Relaxed structures from a DFT study of As substituting for Si at the coincidence interface of C54 TiSi2(001) with bcc Ta(110)

They can include metastable forms and reference structures, such as a clean host or a free molecule. Learned potentials proposed many of the starting structures, and made any amorphous part.

A periodic cell (AsSi71Ta60Ti36), relaxed in r2SCAN with the first 33 atoms held:
168
Lattice="7.1153 4.1324 0 -7.2 12.3972 0 -0.6965 -0.1469 22.2986" pbc="T T T"
Ta 2.035 4.507 18.835
Ta 0.564 1.54 19.219
Ta -2.115 6.433 19.221
Ta 0.659 7.025 19.24
Ta 3.507 7.469 19.218
Ta -0.79 9.544 19.167
Ta -2.353 11.867 19.162
Ta -3.794 14.383 19.241
Ta -1.022 14.981 19.207
Ta -0.773 4.052 19.287
Ta 4.842 4.965 19.277
Ta -3.633 8.828 19.296
Ta 0.491 12.584 19.294
Ta 2.095 10.055 19.424
Ta -5.242 11.346 19.424
Si 4.44 3.232 21.324
Si -0.367 5.791 21.334
Si -2.848 10.268 21.32
Si -0.292 11.151 21.319
Si 2.057 1.671 21.457
Si -0.278 2.968 21.527
Ti 2.036 4.512 21.451
Si 4.355 6.055 21.519
Si -3.042 7.256 21.472
Si 2.013 7.353 21.452
Si -0.079 14.169 21.454
Ti -0.282 0.277 21.595
Ti -2.762 4.611 21.595
Ti -0.439 8.493 21.567
Ti -2.695 12.928 21.564
Ti -5.122 8.642 21.68
Si 1.973 9.988 21.915
Si -5.097 11.433 21.916
Si 3.975 3.999 1.301
Si 1.482 5.323 1.292
Ti -0.865 6.707 1.329
Si -0.805 12.277 1.349
Ti -0.876 15.019 1.308
Ti 1.57 2.576 1.394
Si -0.779 3.963 1.382
Si 6.234 5.366 1.366
Ti 3.884 6.748 1.391
Si 1.53 8.115 1.371
Si -0.932 9.448 1.361
Si -3.273 13.613 1.376
Si -3.211 8.124 1.485
Si 3.902 9.457 1.517
Ti -3.162 10.844 1.53
Ti 1.423 10.88 1.514
Si -5.638 12.272 1.517
Si 1.462 13.599 1.465
Ti -0.853 2.594 3.545
Ti 3.909 2.619 3.513
Si 1.567 4.007 3.501
Si 6.317 3.995 3.493
Si -0.899 5.325 3.525
Si 3.842 5.322 3.49
Ti 1.512 6.709 3.486
Si -0.837 8.125 3.509
Ti -0.868 10.874 3.518
Si -0.913 13.625 3.475
Si 1.502 1.238 3.586
Ti -3.224 6.72 3.602
Si 3.924 8.107 3.587
Si 1.479 9.43 3.56
Si -3.262 9.459 3.636
Ti -5.614 10.862 3.592
Si -3.236 12.292 3.568
Si 1.554 12.265 3.586
Ti 5.075 4.681 5.621
Si 2.719 6.065 5.642
Si 0.304 7.416 5.609
Si 0.353 10.214 5.646
Si -6.878 11.599 5.638
Ti 0.3 12.948 5.637
Si -2.065 14.282 5.608
Si 0.367 1.939 5.712
Si -2.095 3.266 5.711
Si 2.666 3.273 5.665
Ti 0.331 4.637 5.655
Si -4.452 7.417 5.685
Ti -2.028 8.767 5.749
Ti 2.685 8.791 5.713
Si -4.397 10.209 5.718
Si -2.096 11.556 5.678
Ti -4.464 12.934 5.693
Si -1.985 6.016 5.76
Si 5.129 3.239 7.644
Si 0.254 6.106 7.647
Si 0.275 14.37 7.671
Si 2.743 1.932 7.833
Ti 2.531 4.697 7.807
Si 5.048 6.029 7.803
Si 2.567 7.359 7.849
Ti -4.252 8.787 7.804
Ti 0.339 8.868 7.758
Si 2.733 10.247 7.813
Si -1.971 10.298 7.788
Si 0.318 11.582 7.781
Ti 0.348 0.528 7.862
Si 0.195 3.261 7.899
Si -4.455 11.567 7.867
Ti -2.072 12.965 7.852
Ti -2.156 4.616 7.977
Si -2.046 7.256 7.984
Si 3.984 3.86 9.569
Si -5.659 9.608 9.584
Ti 1.418 2.309 9.947
Ti 0.791 7.006 9.88
Si 2.843 8.869 9.867
Ti 1.546 11.082 9.929
Ti -0.904 14.995 9.851
Ti 3.82 6.543 9.978
Ti -3.098 11.083 9.96
Si 6.065 5.204 10.087
Si -5.642 12.04 10.133
Si -0.623 12.439 10.09
Si -3.26 13.773 10.133
Si -0.894 3.843 10.198
Si -1.802 6.179 10.249
As -0.437 9.337 10.22
Si -3.561 8.589 10.394
Si 1.911 4.742 10.482
Ta 4.178 3.554 12.078
Ta -5.87 9.792 12.096
Ta -2.869 4.816 12.216
Ta -1.444 7.886 12.213
Ta 1.411 8.552 12.192
Ta -1.452 2.4 12.3
Ta -0.075 5.485 12.25
Ta -0.177 10.968 12.258
Ta -7.253 12.331 12.29
Ta -4.439 12.866 12.262
Ta -1.648 13.414 12.294
Ta -4.35 7.253 12.402
Ta 1.361 3.057 12.491
Ta 2.759 6.089 12.484
Ta -3.037 10.274 12.478
Ta 0.617 1.399 14.643
Ta -0.777 3.959 14.617
Ta 2.079 4.499 14.633
Ta 4.907 5.03 14.577
Ta -2.204 6.418 14.588
Ta 0.632 7.02 14.584
Ta 3.53 7.591 14.637
Ta -0.827 9.452 14.605
Ta 2.003 9.999 14.645
Ta -5.168 11.323 14.595
Ta -2.301 11.927 14.638
Ta 0.561 12.472 14.592
Ta -3.716 14.387 14.567
Ta -0.895 14.939 14.592
Ta -3.714 8.873 14.657
Ta -1.501 2.427 16.927
Ta 1.311 2.916 16.864
Ta 4.192 3.505 16.873
Ta -2.912 4.936 16.913
Ta -0.095 5.498 16.887
Ta 2.809 6.079 16.859
Ta -1.509 7.944 16.891
Ta 1.34 8.559 16.923
Ta -3.025 10.399 16.915
Ta -0.127 10.998 16.91
Ta -7.302 12.319 16.895
Ta -4.468 12.834 16.926
Ta -1.615 13.444 16.879
Ta -4.402 7.389 16.967
Ta -5.857 9.859 16.955

A periodic cell (AsSi71Ta60Ti36), relaxed in r2SCAN with the first 33 atoms held:
168
Lattice="7.1153 4.1324 0 -7.2 12.3972 0 -0.6965 -0.1469 22.2986" pbc="T T T"
Ta 2.035 4.507 18.835
Ta 0.564 1.54 19.219
Ta -2.115 6.433 19.221
Ta 0.659 7.025 19.24
Ta 3.507 7.469 19.218
Ta -0.79 9.544 19.167
Ta -2.353 11.867 19.162
Ta -3.794 14.383 19.241
Ta -1.022 14.981 19.207
Ta -0.773 4.052 19.287
Ta 4.842 4.965 19.277
Ta -3.633 8.828 19.296
Ta 0.491 12.584 19.294
Ta 2.095 10.055 19.424
Ta -5.242 11.346 19.424
Si 4.44 3.232 21.324
Si -0.367 5.791 21.334
Si -2.848 10.268 21.32
Si -0.292 11.151 21.319
Si 2.057 1.671 21.457
Si -0.278 2.968 21.527
Ti 2.036 4.512 21.451
Si 4.355 6.055 21.519
Si -3.042 7.256 21.472
Si 2.013 7.353 21.452
Si -0.079 14.169 21.454
Ti -0.282 0.277 21.595
Ti -2.762 4.611 21.595
Ti -0.439 8.493 21.567
Ti -2.695 12.928 21.564
Ti -5.122 8.642 21.68
Si 1.973 9.988 21.915
Si -5.097 11.433 21.916
Si 3.976 4.001 1.299
Si 1.483 5.325 1.291
Ti -0.864 6.709 1.331
Ti -0.875 15.019 1.308
Ti 1.572 2.576 1.391
Si -0.778 3.964 1.381
Si 6.235 5.368 1.365
Ti 3.885 6.75 1.39
Si 1.532 8.114 1.371
Si -0.93 9.449 1.365
Si -0.805 12.275 1.353
Si -3.272 13.614 1.374
Si -3.208 8.124 1.486
Si 3.902 9.459 1.518
Ti -3.161 10.84 1.527
Ti 1.425 10.88 1.517
Si -5.639 12.272 1.515
Si 1.461 13.597 1.466
Ti -0.851 2.596 3.546
Ti 3.91 2.619 3.51
Si 1.57 4.008 3.494
Si 6.316 3.998 3.491
Si -0.899 5.328 3.526
Si 3.846 5.322 3.488
Ti 1.512 6.709 3.487
Si -0.836 8.127 3.513
Ti -0.864 10.873 3.527
Si -0.913 13.625 3.478
Si 1.504 1.239 3.582
Ti -3.221 6.722 3.607
Si 3.929 8.107 3.588
Si 1.486 9.426 3.56
Si -3.261 9.457 3.638
Ti -5.613 10.862 3.589
Si -3.239 12.296 3.554
Si 1.557 12.265 3.589
Ti 0.334 4.631 5.641
Ti 5.076 4.682 5.624
Si 2.724 6.062 5.634
Si 0.306 7.43 5.612
Si 0.392 10.221 5.644
Si -6.878 11.602 5.633
Ti 0.298 12.949 5.64
Si -2.062 14.297 5.613
Si 0.372 1.94 5.712
Si -2.092 3.266 5.715
Si 2.665 3.272 5.659
Si -4.442 7.421 5.695
Ti 2.698 8.793 5.716
Si -4.403 10.219 5.711
Si -2.107 11.58 5.658
Ti -4.456 12.938 5.683
Si -1.976 6.018 5.768
Ti -2.026 8.776 5.763
Si 0.264 6.085 7.622
Si 5.12 3.243 7.654
Si 0.269 14.379 7.673
Si 2.746 1.935 7.825
Ti 2.537 4.693 7.8
Si 5.05 6.024 7.808
Si 2.565 7.339 7.841
Ti -4.228 8.798 7.806
Ti 0.356 8.88 7.773
Si 2.754 10.249 7.815
Si 0.408 11.621 7.786
Ti -2.065 12.956 7.848
Ti 0.338 0.528 7.862
Si 0.196 3.262 7.9
As -1.913 10.243 7.883
Si -4.534 11.602 7.861
Ti -2.151 4.619 7.994
Si -1.993 7.243 8.042
Si 3.966 3.857 9.579
Si -5.658 9.587 9.585
Si 2.743 8.811 9.847
Ti 1.433 2.306 9.942
Ti 0.675 7.03 9.856
Ti 1.555 11.049 9.946
Ti -3.153 11.077 9.924
Ti -0.907 14.984 9.855
Ti 3.816 6.534 9.976
Si 6.061 5.201 10.088
Si -5.659 12.035 10.139
Si -0.627 12.391 10.101
Si -3.249 13.765 10.127
Si -0.887 3.857 10.216
Si -1.865 6.207 10.305
Si -0.516 9.389 10.262
Si -3.535 8.584 10.405
Si 1.873 4.759 10.462
Ta 4.169 3.548 12.083
Ta -5.838 9.814 12.095
Ta -2.906 4.806 12.205
Ta 1.365 8.56 12.186
Ta -1.469 2.398 12.298
Ta -0.093 5.486 12.261
Ta -1.443 7.891 12.253
Ta -0.161 10.98 12.28
Ta -7.255 12.332 12.288
Ta -4.431 12.868 12.261
Ta -1.637 13.427 12.29
Ta -4.336 7.263 12.417
Ta -2.978 10.284 12.443
Ta 1.344 3.063 12.476
Ta 2.74 6.088 12.472
Ta 0.614 1.402 14.639
Ta -0.786 3.954 14.616
Ta 2.073 4.495 14.624
Ta 4.9 5.03 14.574
Ta -2.211 6.413 14.6
Ta 0.625 7.02 14.586
Ta 3.519 7.589 14.63
Ta -0.828 9.457 14.623
Ta 1.996 10.001 14.648
Ta -5.161 11.328 14.591
Ta -2.301 11.934 14.633
Ta 0.57 12.481 14.596
Ta -3.718 14.39 14.563
Ta -0.894 14.944 14.593
Ta -3.712 8.883 14.657
Ta -1.503 2.425 16.925
Ta 1.309 2.916 16.862
Ta 4.19 3.506 16.871
Ta -2.917 4.933 16.915
Ta -0.1 5.494 16.888
Ta 2.805 6.078 16.855
Ta -1.512 7.943 16.898
Ta 1.337 8.56 16.927
Ta -3.025 10.4 16.914
Ta -0.127 11.002 16.915
Ta -7.304 12.322 16.895
Ta -4.467 12.836 16.923
Ta -1.614 13.448 16.879
Ta -4.403 7.391 16.968
Ta -5.854 9.864 16.954

A periodic cell (AsSi71Ta60Ti36), relaxed in r2SCAN with the first 33 atoms held:
168
Lattice="7.1153 4.1324 0 -7.2 12.3972 0 -0.6965 -0.1469 22.2986" pbc="T T T"
Ta 2.035 4.507 18.835
Ta 0.564 1.54 19.219
Ta -2.115 6.433 19.221
Ta 0.659 7.025 19.24
Ta 3.507 7.469 19.218
Ta -0.79 9.544 19.167
Ta -2.353 11.867 19.162
Ta -3.794 14.383 19.241
Ta -1.022 14.981 19.207
Ta -0.773 4.052 19.287
Ta 4.842 4.965 19.277
Ta -3.633 8.828 19.296
Ta 0.491 12.584 19.294
Ta 2.095 10.055 19.424
Ta -5.242 11.346 19.424
Si 4.44 3.232 21.324
Si -0.367 5.791 21.334
Si -2.848 10.268 21.32
Si -0.292 11.151 21.319
Si 2.057 1.671 21.457
Si -0.278 2.968 21.527
Ti 2.036 4.512 21.451
Si 4.355 6.055 21.519
Si -3.042 7.256 21.472
Si 2.013 7.353 21.452
Si -0.079 14.169 21.454
Ti -0.282 0.277 21.595
Ti -2.762 4.611 21.595
Ti -0.439 8.493 21.567
Ti -2.695 12.928 21.564
Ti -5.122 8.642 21.68
Si 1.973 9.988 21.915
Si -5.097 11.433 21.916
Si 3.98 3.995 1.296
Si 1.485 5.32 1.29
Ti -0.86 6.705 1.331
Si -0.801 12.271 1.349
Ti -0.875 15.013 1.309
Ti 1.575 2.572 1.389
Si -0.775 3.962 1.381
Si 6.238 5.363 1.368
Ti 3.887 6.747 1.39
Si 1.533 8.114 1.371
Si -0.928 9.451 1.362
Si -3.27 13.602 1.377
Si -3.207 8.122 1.487
Si 3.904 9.46 1.517
Ti -3.161 10.839 1.529
Ti 1.427 10.877 1.517
Si -5.639 12.26 1.514
Si 1.464 13.594 1.468
Ti -0.84 2.592 3.546
Ti 3.924 2.612 3.506
Si 1.585 4.002 3.492
Si 6.331 3.988 3.495
Si -0.891 5.326 3.528
Si 3.859 5.316 3.485
Ti 1.525 6.705 3.481
Si -0.84 8.129 3.503
Ti -0.855 10.869 3.527
Si -0.899 13.615 3.478
Si 1.537 1.223 3.562
Ti -3.209 6.715 3.612
Si 3.938 8.11 3.582
Si 1.494 9.431 3.563
Si -3.247 9.454 3.639
Ti -5.599 10.855 3.595
Si -3.208 12.278 3.577
Si 1.566 12.261 3.589
Ti 0.344 4.621 5.643
Ti 5.089 4.673 5.625
Si 2.73 6.051 5.63
Si 0.322 7.466 5.573
Si -6.869 11.57 5.646
Ti 0.314 12.939 5.644
Si -2.052 14.266 5.605
Si 0.393 1.881 5.662
Si 2.69 3.25 5.652
Si -4.438 7.418 5.69
Si 4.999 7.385 5.703
Ti 2.709 8.79 5.714
Si -4.375 10.2 5.722
Si 0.376 10.215 5.657
Si -2.087 11.524 5.708
Ti -4.454 12.917 5.686
Si -1.967 6.027 5.792
Ti -2.017 8.775 5.762
Si 5.148 3.22 7.649
Si 0.274 6.174 7.566
Si 0.3 14.354 7.685
Si 2.83 1.883 7.835
Ti 2.513 4.676 7.795
Si 4.986 5.98 7.803
Si 2.578 7.329 7.838
Ti -4.25 8.781 7.812
Ti 0.383 8.864 7.773
Si 2.757 10.253 7.807
Si 0.34 11.574 7.798
Ti 0.355 0.522 7.859
As 0.209 3.249 7.882
Si -1.898 10.233 7.9
Si -4.444 11.547 7.862
Ti -2.045 12.951 7.856
Ti -2.114 4.619 8.011
Si -1.976 7.326 8.047
Si 3.967 3.857 9.563
Si -5.652 9.58 9.607
Ti 0.606 7.009 9.842
Si 2.708 8.785 9.83
Ti 1.449 2.318 9.916
Ti 1.573 11.045 9.949
Ti -0.896 14.984 9.857
Ti 3.826 6.536 9.977
Ti -3.117 11.086 9.96
Si 6.05 5.189 10.107
Si -5.649 12.043 10.13
Si -0.639 12.367 10.077
Si -3.248 13.773 10.135
Si -0.631 9.448 10.191
Si -0.981 3.925 10.295
Si -1.943 6.254 10.322
Si -3.514 8.593 10.383
Si 1.879 4.769 10.483
Ta 4.146 3.562 12.075
Ta -5.86 9.833 12.107
Ta -2.961 4.832 12.219
Ta 1.312 8.587 12.158
Ta -1.499 2.405 12.31
Ta -0.128 5.512 12.272
Ta -1.47 7.919 12.255
Ta -0.184 10.99 12.27
Ta -7.265 12.339 12.292
Ta -4.45 12.891 12.262
Ta -1.644 13.432 12.283
Ta -4.358 7.301 12.412
Ta 1.31 3.075 12.465
Ta 2.709 6.119 12.477
Ta -3.011 10.301 12.46
Ta 0.598 1.416 14.637
Ta -0.808 3.968 14.619
Ta 2.052 4.508 14.623
Ta 4.877 5.039 14.574
Ta -2.233 6.426 14.605
Ta 0.605 7.035 14.582
Ta 3.497 7.602 14.632
Ta -0.846 9.473 14.619
Ta 1.977 10.014 14.637
Ta -5.179 11.347 14.596
Ta -2.315 11.951 14.636
Ta 0.55 12.491 14.597
Ta -3.735 14.408 14.56
Ta -0.91 14.954 14.591
Ta -3.73 8.898 14.658
Ta -1.512 2.431 16.926
Ta 1.297 2.925 16.862
Ta 4.18 3.514 16.869
Ta -2.929 4.938 16.915
Ta -0.112 5.5 16.887
Ta 2.792 6.084 16.854
Ta -1.522 7.95 16.898
Ta 1.327 8.566 16.925
Ta -3.034 10.41 16.916
Ta -0.134 11.008 16.915
Ta -7.313 12.329 16.895
Ta -4.476 12.844 16.923
Ta -1.621 13.455 16.879
Ta -4.412 7.396 16.968
Ta -5.863 9.872 16.956

A periodic cell (AsSi71Ta60Ti36), relaxed in r2SCAN with the first 33 atoms held:
168
Lattice="7.1153 4.1324 0 -7.2 12.3972 0 -0.6965 -0.1469 22.2986" pbc="T T T"
Ta 2.035 4.507 18.835
Ta 0.564 1.54 19.219
Ta -2.115 6.433 19.221
Ta 0.659 7.025 19.24
Ta 3.507 7.469 19.218
Ta -0.79 9.544 19.167
Ta -2.353 11.867 19.162
Ta -3.794 14.383 19.241
Ta -1.022 14.981 19.207
Ta -0.773 4.052 19.287
Ta 4.842 4.965 19.277
Ta -3.633 8.828 19.296
Ta 0.491 12.584 19.294
Ta 2.095 10.055 19.424
Ta -5.242 11.346 19.424
Si 4.44 3.232 21.324
Si -0.367 5.791 21.334
Si -2.848 10.268 21.32
Si -0.292 11.151 21.319
Si 2.057 1.671 21.457
Si -0.278 2.968 21.527
Ti 2.036 4.512 21.451
Si 4.355 6.055 21.519
Si -3.042 7.256 21.472
Si 2.013 7.353 21.452
Si -0.079 14.169 21.454
Ti -0.282 0.277 21.595
Ti -2.762 4.611 21.595
Ti -0.439 8.493 21.567
Ti -2.695 12.928 21.564
Ti -5.122 8.642 21.68
Si 1.973 9.988 21.915
Si -5.097 11.433 21.916
Si 3.976 3.996 1.297
Si 1.483 5.322 1.29
Ti -0.862 6.708 1.33
Ti -0.877 15.016 1.307
Ti 1.571 2.573 1.393
Si -0.778 3.964 1.381
Si 6.236 5.366 1.365
Ti 3.885 6.748 1.389
Si 1.531 8.116 1.371
Si -0.93 9.449 1.366
Si -0.805 12.274 1.352
Si -3.274 13.605 1.379
Si -3.208 8.126 1.487
Si 3.903 9.459 1.517
Ti -3.163 10.842 1.533
Ti 1.425 10.88 1.516
Si -5.636 12.268 1.518
Si 1.461 13.598 1.467
Ti -0.848 2.594 3.543
Ti 3.912 2.617 3.51
Si 1.573 4.006 3.495
Si 6.316 3.993 3.488
Si -0.897 5.327 3.522
Si 3.849 5.32 3.485
Ti 1.516 6.707 3.48
Si -0.836 8.126 3.513
Ti -0.865 10.872 3.528
Si -0.91 13.621 3.478
Si 1.51 1.234 3.587
Ti -3.22 6.72 3.606
Si 3.929 8.107 3.585
Si 1.485 9.43 3.561
Si -3.256 9.456 3.643
Ti -5.607 10.858 3.596
Si -3.221 12.285 3.583
Si 1.558 12.263 3.588
Ti 0.335 4.633 5.642
Ti 5.076 4.679 5.619
Si 2.727 6.059 5.628
Si 0.313 7.42 5.601
Si 0.367 10.213 5.65
Si -6.874 11.613 5.625
Ti 0.301 12.945 5.636
Si -2.066 14.275 5.608
Si 0.371 1.938 5.71
Si -2.089 3.267 5.711
Si 2.668 3.268 5.66
Si -4.441 7.429 5.692
Ti 2.702 8.797 5.712
Si -4.39 10.202 5.732
Si -2.099 11.527 5.709
Ti -4.46 12.927 5.7
Si -1.978 6.027 5.769
Ti -2.02 8.775 5.765
Si 5.105 3.24 7.644
Si 0.281 6.089 7.625
Si 0.228 14.395 7.64
Si 2.739 1.927 7.835
Ti 2.536 4.692 7.798
Si 5.054 6.025 7.802
Si 2.581 7.34 7.828
Ti -4.256 8.786 7.83
Ti 0.386 8.867 7.76
Si 2.755 10.264 7.807
Si 0.332 11.576 7.784
Ti 0.342 0.526 7.861
Si 0.196 3.259 7.893
Si -1.891 10.248 7.896
Si -4.457 11.554 7.874
Ti -2.075 12.957 7.854
Ti -2.152 4.616 7.982
Si -1.95 7.28 7.982
Si 3.971 3.862 9.574
Si -5.794 9.585 9.552
Ti 0.722 7.046 9.85
Si 2.753 8.829 9.823
Ti -0.926 14.987 9.849
Ti 1.416 2.314 9.945
Ti 1.553 11.072 9.937
Ti 3.816 6.537 9.967
Ti -3.116 11.088 9.966
Si 6.058 5.2 10.086
Si -5.659 12.03 10.13
Si -0.683 12.354 10.083
Si -3.268 13.774 10.131
Si -0.901 3.825 10.196
Si -1.738 6.144 10.231
Si -0.548 9.428 10.178
Si 1.892 4.762 10.468
As -3.578 8.615 10.456
Ta 4.161 3.558 12.079
Ta -5.867 9.824 12.085
Ta -2.905 4.839 12.173
Ta -1.447 7.88 12.215
Ta 1.347 8.582 12.159
Ta -1.479 2.408 12.296
Ta -0.086 5.489 12.25
Ta -0.197 10.97 12.261
Ta -7.267 12.338 12.288
Ta -4.448 12.872 12.259
Ta -1.653 13.426 12.291
Ta 1.343 3.068 12.479
Ta 2.738 6.114 12.468
Ta -4.381 7.263 12.465
Ta -3.009 10.303 12.504
Ta 0.604 1.409 14.639
Ta -0.793 3.963 14.61
Ta 2.065 4.507 14.623
Ta 4.892 5.04 14.571
Ta -2.218 6.418 14.58
Ta 0.619 7.026 14.571
Ta 3.515 7.596 14.625
Ta -0.846 9.452 14.613
Ta -5.175 11.332 14.594
Ta -2.309 11.943 14.646
Ta 0.556 12.476 14.592
Ta -3.729 14.399 14.563
Ta -0.905 14.949 14.587
Ta -3.725 8.877 14.678
Ta 1.98 9.99 14.657
Ta -1.507 2.43 16.924
Ta 1.304 2.921 16.862
Ta 4.185 3.512 16.87
Ta -2.919 4.935 16.908
Ta -0.102 5.496 16.884
Ta 2.801 6.082 16.853
Ta -1.518 7.94 16.895
Ta 1.331 8.557 16.922
Ta -3.031 10.402 16.922
Ta -0.136 11.001 16.916
Ta -7.309 12.325 16.893
Ta -4.474 12.839 16.924
Ta -1.619 13.451 16.878
Ta -4.411 7.387 16.976
Ta -5.862 9.865 16.956

A periodic cell (AsSi71Ta60Ti36), relaxed in r2SCAN with the first 33 atoms held:
168
Lattice="7.1153 4.1324 0 -7.2 12.3972 0 -0.6965 -0.1469 22.2986" pbc="T T T"
Ta 2.035 4.507 18.835
Ta 0.564 1.54 19.219
Ta -2.115 6.433 19.221
Ta 0.659 7.025 19.24
Ta 3.507 7.469 19.218
Ta -0.79 9.544 19.167
Ta -2.353 11.867 19.162
Ta -3.794 14.383 19.241
Ta -1.022 14.981 19.207
Ta -0.773 4.052 19.287
Ta 4.842 4.965 19.277
Ta -3.633 8.828 19.296
Ta 0.491 12.584 19.294
Ta 2.095 10.055 19.424
Ta -5.242 11.346 19.424
Si 4.44 3.232 21.324
Si -0.367 5.791 21.334
Si -2.848 10.268 21.32
Si -0.292 11.151 21.319
Si 2.057 1.671 21.457
Si -0.278 2.968 21.527
Ti 2.036 4.512 21.451
Si 4.355 6.055 21.519
Si -3.042 7.256 21.472
Si 2.013 7.353 21.452
Si -0.079 14.169 21.454
Ti -0.282 0.277 21.595
Ti -2.762 4.611 21.595
Ti -0.439 8.493 21.567
Ti -2.695 12.928 21.564
Ti -5.122 8.642 21.68
Si 1.973 9.988 21.915
Si -5.097 11.433 21.916
Si 3.979 3.997 1.298
Si 1.486 5.322 1.291
Ti -0.86 6.707 1.326
Ti -0.873 15.018 1.309
Ti 1.574 2.575 1.394
Si -0.774 3.962 1.378
Si 6.238 5.366 1.367
Ti 3.887 6.748 1.389
Si 1.533 8.116 1.37
Si -0.928 9.452 1.362
Si -0.804 12.277 1.353
Si -3.271 13.609 1.38
Si -3.206 8.129 1.478
Si 3.905 9.457 1.513
Ti -3.159 10.848 1.527
Ti 1.427 10.88 1.515
Si -5.634 12.271 1.517
Si 1.464 13.601 1.466
Ti -0.843 2.597 3.545
Ti 3.919 2.619 3.513
Si 1.578 4.008 3.497
Si 6.326 3.994 3.494
Si -0.892 5.329 3.518
Si 3.857 5.321 3.487
Ti 1.523 6.709 3.482
Si -0.831 8.121 3.502
Ti -0.862 10.871 3.528
Si -0.905 13.623 3.481
Si 1.515 1.236 3.586
Ti -3.221 6.722 3.589
Si 3.933 8.109 3.583
Si 1.489 9.431 3.562
Si -3.26 9.461 3.623
Ti -5.607 10.862 3.595
Si -3.216 12.286 3.581
Si 1.556 12.266 3.586
Ti 0.339 4.641 5.646
Ti 5.085 4.681 5.623
Si 2.735 6.059 5.627
Si 0.318 7.43 5.602
Si -6.868 11.598 5.641
Ti 0.312 12.945 5.643
Si -2.057 14.276 5.611
Si 0.379 1.938 5.709
Si -2.084 3.273 5.715
Si 2.676 3.271 5.661
Si -1.977 6.032 5.732
Si -4.429 7.426 5.683
Ti -2.013 8.797 5.715
Ti 2.707 8.798 5.711
Si -4.377 10.205 5.721
Si 0.376 10.216 5.655
Si -2.089 11.536 5.708
Ti -4.454 12.931 5.695
Si 5.141 3.235 7.648
Si 0.274 6.105 7.628
Si 0.288 14.368 7.674
Si 2.76 1.925 7.829
Ti 2.547 4.693 7.8
Si 5.069 6.03 7.802
Si -1.995 7.346 7.838
Si 2.586 7.33 7.823
Ti -4.258 8.782 7.814
Ti 0.39 8.865 7.773
Si 2.775 10.268 7.816
Si 0.336 11.577 7.797
Ti 0.357 0.527 7.863
Si 0.213 3.267 7.891
Si -1.904 10.22 7.896
Si -4.447 11.556 7.864
Ti -2.056 12.955 7.857
Ti -2.138 4.639 7.996
Si 3.984 3.852 9.57
Si -5.686 9.582 9.596
Si 2.711 8.785 9.815
Ti 1.446 2.313 9.935
Ti 0.72 7.042 9.867
Ti -0.899 14.978 9.857
Ti 3.828 6.527 9.967
Ti 1.565 11.043 9.953
Ti -3.118 11.082 9.96
Si 6.07 5.184 10.099
Si -5.647 12.04 10.13
Si -0.653 12.357 10.075
Si -3.249 13.768 10.134
Si -0.878 3.715 10.199
Si -0.621 9.441 10.187
As -1.696 6.125 10.262
Si -3.6 8.617 10.436
Si 1.912 4.758 10.48
Ta 4.161 3.547 12.079
Ta -5.846 9.826 12.104
Ta -2.912 4.822 12.186
Ta -1.465 7.878 12.224
Ta 1.338 8.582 12.167
Ta -1.481 2.393 12.322
Ta -0.065 5.458 12.299
Ta -0.189 10.975 12.268
Ta -7.256 12.328 12.296
Ta -4.436 12.87 12.266
Ta -1.637 13.422 12.287
Ta 1.343 3.054 12.475
Ta 2.738 6.115 12.479
Ta -4.386 7.284 12.454
Ta -2.994 10.28 12.468
Ta 0.609 1.404 14.644
Ta -0.792 3.957 14.624
Ta 2.068 4.497 14.63
Ta 4.892 5.029 14.576
Ta -2.217 6.415 14.58
Ta 0.622 7.023 14.587
Ta 3.513 7.594 14.633
Ta -0.843 9.451 14.612
Ta -5.17 11.333 14.601
Ta -2.306 11.936 14.639
Ta 0.557 12.477 14.597
Ta -3.721 14.393 14.566
Ta -0.9 14.943 14.594
Ta -3.722 8.884 14.668
Ta 1.983 9.993 14.652
Ta -1.506 2.428 16.928
Ta 1.307 2.918 16.866
Ta 4.186 3.509 16.872
Ta -2.921 4.936 16.911
Ta -0.102 5.495 16.889
Ta 2.804 6.081 16.858
Ta -1.518 7.941 16.895
Ta 1.331 8.558 16.923
Ta -3.029 10.4 16.918
Ta -0.133 10.999 16.917
Ta -7.307 12.323 16.898
Ta -4.47 12.838 16.925
Ta -1.615 13.448 16.879
Ta -4.41 7.389 16.972
Ta -5.858 9.864 16.959
